Relaxed surfaces of Ir3Se8 (R-3)

Miller indices refer to the conventional cell with roughly a = 8.5 Å, c = 10.4 Å. A slab's termination, or an adsorbate's site, needn't be the most stable one. Unless it was free, the lattice is the bulk crystal's, which may come from another functional.

A (10-11) slab (6 Ir and 16 Se atoms), relaxed in RPBE with the first 15 atoms held:
22
Lattice="6.1086 0 0 -0.0531 6.1083 0 0 0 24.9893" pbc="T T F"
Se 3.805 1.989 5.817
Se 5.125 5.16 5.944
Se 1.986 3.815 6.16
Ir 5.875 2.942 6.734
Ir 2.938 5.95 6.776
Se 0.634 0.624 7.369
Se 3.718 0.623 9.014
Se 5.306 3.694 8.985
Ir 5.976 6.028 9.728
Se 2.178 5.325 10.442
Se 0.59 2.253 10.471
Se 5.199 5.244 12.018
Se 3.648 2.21 12.085
Ir 5.976 2.947 12.782
Ir 2.895 6.001 12.782
Se 0.636 0.632 13.517
Se 2.198 3.67 13.504
Se 3.656 0.495 15.185
Se 5.291 3.597 15.203
Ir 6.012 5.967 15.687
Se 2.115 5.231 16.528
Se 0.396 2.077 16.657

A (10-11) slab with H added as an adsorbate (1 H, 6 Ir and 16 Se atoms), relaxed in RPBE with the first 15 atoms held:
23
Lattice="6.1086 0 0 -0.0531 6.1083 0 0 0 24.9893" pbc="T T F"
Se 3.805 1.989 5.817
Se 5.125 5.16 5.944
Se 1.986 3.815 6.16
Ir 5.875 2.942 6.734
Ir 2.938 5.95 6.776
Se 0.634 0.624 7.369
Se 3.718 0.623 9.014
Se 5.306 3.694 8.985
Ir 5.976 6.028 9.728
Se 2.178 5.325 10.442
Se 0.59 2.253 10.471
Se 5.199 5.244 12.018
Se 3.648 2.21 12.085
Ir 5.976 2.947 12.782
Ir 2.895 6.001 12.782
Se 0.627 0.637 13.489
Se 2.197 3.678 13.519
Se 3.573 0.469 15.214
Se 5.248 3.574 15.165
Ir 5.903 5.933 15.786
Se 2.042 5.19 16.507
Se 0.252 2.097 16.702
H 5.432 5.518 17.251

A (10-11) slab with H added as an adsorbate (1 H, 6 Ir and 16 Se atoms), relaxed in RPBE with the first 14 atoms held:
23
Lattice="6.1086 0 0 -0.0531 6.1083 0 0 0 24.9893" pbc="T T F"
Se 0.391 2.083 5.82
Se 2.115 5.232 5.952
Ir 6.01 5.97 6.787
Se 3.655 0.494 7.298
Se 5.291 3.601 7.281
Se 0.645 0.65 8.943
Se 2.195 3.684 9.011
Ir 5.976 2.947 9.707
Ir 2.895 6.001 9.707
Se 3.648 2.21 10.404
Se 5.199 5.244 10.471
Se 0.59 2.253 12.018
Se 2.178 5.325 12.047
Ir 5.976 6.028 12.761
Se 3.686 0.591 13.443
Se 5.29 3.703 13.452
Se 0.594 0.639 15.165
Se 2.142 3.689 15.257
Ir 5.879 3.013 15.719
Ir 2.893 5.995 15.831
Se 3.682 2.183 16.58
Se 5.14 5.217 16.565
H 2.398 5.772 17.337

A (10-11) slab with S added as an adsorbate (6 Ir, 1 S and 16 Se atoms), relaxed in RPBE with the first 15 atoms held:
23
Lattice="6.1086 0 0 -0.0531 6.1083 0 0 0 24.9893" pbc="T T F"
Se 3.805 1.989 5.817
Se 5.125 5.16 5.944
Se 1.986 3.815 6.16
Ir 5.875 2.942 6.734
Ir 2.938 5.95 6.776
Se 0.634 0.624 7.369
Se 3.718 0.623 9.014
Se 5.306 3.694 8.985
Ir 5.976 6.028 9.728
Se 2.178 5.325 10.442
Se 0.59 2.253 10.471
Se 5.199 5.244 12.018
Se 3.648 2.21 12.085
Ir 5.976 2.947 12.782
Ir 2.895 6.001 12.782
Se 0.642 0.61 13.48
Se 2.207 3.673 13.519
Se 3.597 0.559 15.137
Se 5.224 3.726 15.164
Ir 5.959 6.058 15.713
Se 2.111 5.282 16.495
Se 0.459 2.175 16.762
S 5.401 0.718 17.912

A (10-11) slab with S added as an adsorbate (6 Ir, 1 S and 16 Se atoms), relaxed in RPBE with the first 14 atoms held:
23
Lattice="6.1086 0 0 -0.0531 6.1083 0 0 0 24.9893" pbc="T T F"
Se 0.391 2.083 5.82
Se 2.115 5.232 5.952
Ir 6.01 5.97 6.787
Se 3.655 0.494 7.298
Se 5.291 3.601 7.281
Se 0.645 0.65 8.943
Se 2.195 3.684 9.011
Ir 5.976 2.947 9.707
Ir 2.895 6.001 9.707
Se 3.648 2.21 10.404
Se 5.199 5.244 10.471
Se 0.59 2.253 12.018
Se 2.178 5.325 12.047
Ir 5.976 6.028 12.761
Se 3.684 0.599 13.498
Se 5.334 3.702 13.453
Se 0.584 0.604 15.095
Ir 5.779 2.913 15.728
Ir 2.937 5.984 15.764
Se 1.941 3.676 16.104
Se 5.129 5.13 16.582
Se 3.865 1.935 16.829
S 2.06 5.066 17.836

A (10-11) slab with S added as an adsorbate (6 Ir, 1 S and 16 Se atoms), relaxed in RPBE with the first 15 atoms held:
23
Lattice="6.1086 0 0 -0.0531 6.1083 0 0 0 24.9893" pbc="T T F"
Se 3.805 1.989 5.817
Se 5.125 5.16 5.944
Se 1.986 3.815 6.16
Ir 5.875 2.942 6.734
Ir 2.938 5.95 6.776
Se 0.634 0.624 7.369
Se 3.718 0.623 9.014
Se 5.306 3.694 8.985
Ir 5.976 6.028 9.728
Se 2.178 5.325 10.442
Se 0.59 2.253 10.471
Se 5.199 5.244 12.018
Se 3.648 2.21 12.085
Ir 5.976 2.947 12.782
Ir 2.895 6.001 12.782
Se 0.64 0.641 13.547
Se 2.185 3.687 13.507
Se 3.578 0.525 15.133
Se 5.263 3.574 15.135
Ir 5.882 5.983 15.857
Se 2.138 5.199 16.505
Se 0.346 2.179 16.666
S 4.774 5.465 17.767
